Relaxed structures: P63/mmc BN(0001) on I41/a CaMoO4(101)

12 cells of BN(0001) on 2 of CaMoO4(101), with [11-20] along [010]; the film is strained by +4.1% and −4.3% in the plane and +0.5% along its normal. The learned potential PET-MAD placed the film on the substrate, for up to three pairs of terminations. DFT then relaxed up to 6 Å on each side of the interface, with the rest of the substrate held and the rest of the film rigid, and the same atoms of each slab alone.

The interface (72 B, 16 Ca, 16 Mo, 72 N and 64 O atoms), relaxed in r2SCAN+rVV10:
240
Lattice="5.2092 0 0 0 12.4472 0 0 0 51.2" pbc="T T F"
O 1.528 5.68 6.829
O 4.133 11.903 6.829
O 3.224 3.433 7.234
O 0.619 9.657 7.234
Ca 2.656 1.229 7.256
Ca 0.052 7.452 7.256
O 0.702 2.511 7.746
O 3.307 8.735 7.746
Mo 2.566 4.871 7.998
Mo 5.171 11.095 7.998
O 3.959 5.946 8.337
O 1.354 12.17 8.337
O 3.961 1.038 9.082
O 1.357 7.262 9.082
Mo 0.012 2.276 9.338
Mo 2.616 8.499 9.338
O 1.731 4.484 9.54
O 4.336 10.707 9.54
O 4.386 3.67 10.062
O 1.781 9.893 10.062
O 1.32 1.719 10.409
O 3.925 7.942 10.409
Ca 5.201 5.879 10.497
Ca 2.596 12.103 10.497
O 3.952 1.324 11.741
Ca 2.6 3.356 11.652
O 1.348 7.548 11.741
Ca 5.205 9.579 11.652
O 3.404 5.59 12.117
O 0.799 11.813 12.117
O 0.799 4.781 12.489
O 3.404 11.005 12.489
Mo 0 0.773 12.857
Mo 2.605 6.997 12.857
O 1.262 1.987 13.178
O 3.866 8.211 13.178
O 3.947 3.217 13.72
O 1.343 9.44 13.72
Mo 0 4.43 14.04
Mo 2.605 10.654 14.04
O 4.41 0.422 14.409
O 1.805 6.646 14.409
O 4.41 5.838 14.781
O 1.805 12.061 14.781
Ca 2.605 1.863 15.223
O 1.262 3.886 15.171
Ca 0 8.087 15.223
O 3.866 10.109 15.171
Ca 2.605 5.52 16.406
Ca 0 11.744 16.406
O 3.947 3.498 16.458
O 1.343 9.722 16.458
O 0.799 1.546 16.848
O 3.404 7.77 16.848
O 3.404 0.738 17.22
O 0.799 6.961 17.22
Mo 0 2.954 17.588
Mo 2.605 9.177 17.588
O 1.262 4.167 17.909
O 3.866 10.391 17.909
O 3.947 5.397 18.451
O 1.343 11.62 18.451
Mo 2.605 0.387 18.771
Mo 0 6.61 18.771
O 4.41 2.603 19.14
O 1.805 8.826 19.14
O 1.805 1.794 19.512
O 4.41 8.018 19.512
O 1.258 6.054 19.889
O 3.857 12.285 19.899
Ca 2.611 4.031 19.985
Ca 0.009 10.264 19.961
Ca 0.015 1.511 21.148
Ca 2.612 7.714 21.11
O 3.914 5.662 21.213
O 1.312 11.912 21.217
O 0.84 3.708 21.601
O 3.442 9.945 21.576
O 0.851 9.11 21.96
O 3.487 2.916 22.105
Mo 5.204 5.108 22.309
Mo 2.617 11.353 22.293
O 3.869 0.147 22.576
O 1.263 6.338 22.553
O 3.836 7.656 23.245
O 1.274 1.442 23.319
Mo 0.007 8.768 23.497
Mo 2.654 2.537 23.648
O 4.51 4.892 23.904
O 1.9 11.072 23.862
O 4.576 10.211 24.264
O 1.985 3.97 24.416
Ca 2.562 6.181 24.434
Ca 5.179 12.402 24.435
O 1.081 8.009 24.664
O 3.704 1.753 24.826
B 0.996 8.148 26.999
N 0.995 9.576 27.006
N 3.599 9.57 27.01
B 2.297 10.25 27.035
B 4.904 10.247 27.009
N 2.308 7.451 27.123
B 3.608 8.151 27.085
N 4.908 11.685 27.148
N 4.902 7.463 27.15
N 2.302 11.669 27.225
B 1.007 12.326 27.419
B 3.599 12.332 27.413
B 2.3 6.083 27.528
B 4.907 6.086 27.501
N 0.999 5.422 27.687
N 3.603 5.42 27.679
N 1 1.248 27.802
N 3.605 1.237 27.852
B 2.307 1.922 27.922
B 4.903 1.922 27.92
B 1 4.016 27.936
B 3.605 4.015 27.937
N 2.303 3.341 28.035
N 4.906 3.341 28.03
N 1.001 8.191 30.417
N 3.605 8.191 30.415
B 1 9.613 30.411
B 3.604 9.614 30.412
B 4.908 7.525 30.549
N 2.302 10.291 30.467
N 4.907 10.292 30.461
B 2.303 7.525 30.551
B 2.303 11.675 30.795
B 4.907 11.675 30.794
N 2.302 6.136 30.857
N 4.907 6.137 30.857
B 0.999 5.47 30.992
B 3.605 5.47 30.993
N 1 12.334 30.963
N 3.605 12.332 30.969
B 1 1.291 31.187
B 3.605 1.29 31.187
N 1.001 4.067 31.223
N 3.606 4.067 31.223
N 2.303 1.966 31.265
N 4.907 1.966 31.265
B 2.303 3.388 31.257
B 4.908 3.388 31.257
B 1 0.078 34.303
B 3.605 0.078 34.303
N 1 1.488 34.303
N 3.605 1.488 34.303
B 2.302 2.153 34.303
B 4.907 2.153 34.303
N 2.303 3.562 34.303
N 4.907 3.562 34.303
B 1 4.227 34.303
B 3.605 4.227 34.303
N 1 5.637 34.303
N 3.605 5.637 34.303
B 2.302 6.302 34.303
B 4.907 6.302 34.303
N 2.303 7.711 34.303
N 4.907 7.711 34.303
B 1 8.376 34.303
B 3.605 8.376 34.303
N 1 9.786 34.303
N 3.605 9.786 34.303
B 2.302 10.451 34.303
B 4.907 10.451 34.303
N 2.303 11.86 34.303
N 4.907 11.86 34.303
N 1.001 0.069 37.556
N 3.605 0.069 37.556
B 1 1.478 37.555
B 3.605 1.478 37.555
N 2.303 2.143 37.556
N 4.907 2.143 37.556
B 2.303 3.553 37.555
B 4.907 3.553 37.555
N 1.001 4.218 37.556
N 3.605 4.218 37.556
B 1 5.627 37.555
B 3.605 5.627 37.555
N 2.303 6.292 37.556
N 4.907 6.292 37.556
B 2.303 7.702 37.555
B 4.907 7.702 37.555
N 1.001 8.367 37.556
N 3.605 8.367 37.556
B 1 9.776 37.555
B 3.605 9.776 37.555
N 2.303 10.441 37.556
N 4.907 10.441 37.556
B 2.303 11.851 37.555
B 4.907 11.851 37.555
B 0.997 0.121 40.905
B 3.602 0.121 40.905
N 0.997 1.53 40.905
N 3.602 1.53 40.905
B 2.3 2.196 40.905
B 4.904 2.196 40.905
N 2.299 3.605 40.905
N 4.904 3.605 40.905
B 0.997 4.27 40.905
B 3.602 4.27 40.905
N 0.997 5.679 40.905
N 3.602 5.679 40.905
B 2.3 6.345 40.905
B 4.904 6.345 40.905
N 2.299 7.754 40.905
N 4.904 7.754 40.905
B 0.997 8.419 40.905
B 3.602 8.419 40.905
N 0.997 9.828 40.905
N 3.602 9.828 40.905
B 2.3 10.494 40.905
B 4.904 10.494 40.905
N 2.299 11.903 40.905
N 4.904 11.903 40.905
N 1.012 0.052 44.26
N 3.617 0.052 44.26
B 1.012 1.461 44.259
B 3.617 1.461 44.259
N 2.314 2.127 44.26
N 4.919 2.127 44.26
B 2.314 3.536 44.259
B 4.919 3.536 44.259
N 1.012 4.201 44.26
N 3.617 4.201 44.26
B 1.012 5.61 44.259
B 3.617 5.61 44.259
N 2.314 6.276 44.26
N 4.919 6.276 44.26
B 2.314 7.685 44.259
B 4.919 7.685 44.259
N 1.012 8.35 44.26
N 3.617 8.35 44.26
B 1.012 9.759 44.259
B 3.617 9.759 44.259
N 2.314 10.425 44.26
N 4.919 10.425 44.26
B 2.314 11.834 44.259
B 4.919 11.834 44.259

The strained slab of P63/mmc BN(0001) alone (72 B and 72 N atoms), relaxed in r2SCAN+rVV10:
144
Lattice="5.2092 0 0 0 12.4472 0 0 0 30.72" pbc="T T F"
N 1.019 9.352 6.608
N 3.624 9.352 6.608
B 2.322 10.037 6.679
B 4.926 10.037 6.679
B 1.018 7.932 6.765
B 3.623 7.932 6.765
N 2.321 7.253 6.881
N 4.925 7.253 6.881
N 2.321 11.447 6.91
N 4.926 11.447 6.91
B 1.019 12.105 7.109
B 3.623 12.105 7.109
B 2.321 5.879 7.268
B 4.926 5.879 7.268
N 1.019 1.03 7.508
N 3.624 1.03 7.508
N 1.019 5.217 7.457
N 3.623 5.217 7.457
B 2.321 1.706 7.633
B 4.926 1.706 7.633
B 1.019 3.811 7.709
B 3.623 3.811 7.709
N 2.321 3.127 7.785
N 4.926 3.127 7.785
N 1.005 8.235 10.185
N 3.61 8.235 10.185
B 1.005 9.658 10.219
B 3.61 9.658 10.219
B 2.307 7.564 10.308
B 4.912 7.564 10.308
N 2.308 10.337 10.284
N 4.912 10.337 10.284
N 2.308 6.175 10.61
N 4.912 6.175 10.61
B 2.308 11.719 10.621
B 4.913 11.72 10.621
B 1.006 5.509 10.756
B 3.61 5.509 10.756
N 1.006 12.377 10.795
N 3.61 12.377 10.795
B 1.006 1.333 11.027
B 3.61 1.333 11.027
N 1.006 4.111 11.021
N 3.61 4.111 11.021
N 2.308 2.009 11.107
N 4.913 2.009 11.107
B 2.308 3.431 11.073
B 4.912 3.431 11.073
N 1.008 1.405 14.178
N 3.613 1.405 14.178
B 2.31 2.07 14.179
B 4.915 2.07 14.179
N 2.31 3.479 14.178
N 4.915 3.479 14.178
B 1.008 4.144 14.179
B 3.612 4.144 14.179
N 1.008 5.554 14.178
N 3.613 5.554 14.178
B 2.31 6.219 14.179
B 4.915 6.219 14.179
N 2.31 7.628 14.178
N 4.915 7.628 14.178
B 1.008 8.293 14.179
B 3.612 8.293 14.179
N 1.008 9.703 14.178
N 3.613 9.703 14.178
B 2.31 10.368 14.179
B 4.915 10.368 14.179
N 2.31 11.777 14.178
N 4.915 11.777 14.178
B 1.008 12.442 14.179
B 3.612 12.442 14.179
B 1.008 1.395 17.431
B 3.613 1.395 17.431
N 2.311 2.06 17.431
N 4.915 2.06 17.431
B 2.31 3.47 17.431
B 4.915 3.47 17.431
N 1.008 4.135 17.431
N 3.613 4.135 17.431
B 1.008 5.544 17.431
B 3.613 5.544 17.431
N 2.311 6.209 17.431
N 4.915 6.209 17.431
B 2.31 7.619 17.431
B 4.915 7.619 17.431
N 1.008 8.284 17.431
N 3.613 8.284 17.431
B 1.008 9.693 17.431
B 3.613 9.693 17.431
N 2.311 10.358 17.431
N 4.915 10.358 17.431
B 2.31 11.768 17.431
B 4.915 11.768 17.431
N 1.008 12.433 17.431
N 3.613 12.433 17.431
B 1.005 0.038 20.78
B 3.61 0.038 20.78
N 1.005 1.447 20.781
N 3.609 1.447 20.781
B 2.307 2.112 20.78
B 4.912 2.112 20.78
N 2.307 3.522 20.781
N 4.912 3.522 20.781
B 1.005 4.187 20.78
B 3.61 4.187 20.78
N 1.005 5.596 20.781
N 3.609 5.596 20.781
B 2.307 6.262 20.78
B 4.912 6.262 20.78
N 2.307 7.671 20.781
N 4.912 7.671 20.781
B 1.005 8.336 20.78
B 3.61 8.336 20.78
N 1.005 9.745 20.781
N 3.609 9.745 20.781
B 2.307 10.411 20.78
B 4.912 10.411 20.78
N 2.307 11.82 20.781
N 4.912 11.82 20.781
B 1.02 1.378 24.134
B 3.624 1.378 24.134
N 2.322 2.044 24.135
N 4.927 2.044 24.135
B 2.322 3.453 24.134
B 4.927 3.453 24.134
N 1.02 4.118 24.135
N 3.624 4.118 24.135
B 1.02 5.527 24.134
B 3.624 5.527 24.134
N 2.322 6.193 24.135
N 4.927 6.193 24.135
B 2.322 7.602 24.134
B 4.927 7.602 24.134
N 1.02 8.267 24.135
N 3.624 8.267 24.135
B 1.02 9.676 24.134
B 3.624 9.676 24.134
N 2.322 10.342 24.135
N 4.927 10.342 24.135
B 2.322 11.751 24.134
B 4.927 11.751 24.134
N 1.02 12.416 24.135
N 3.624 12.416 24.135
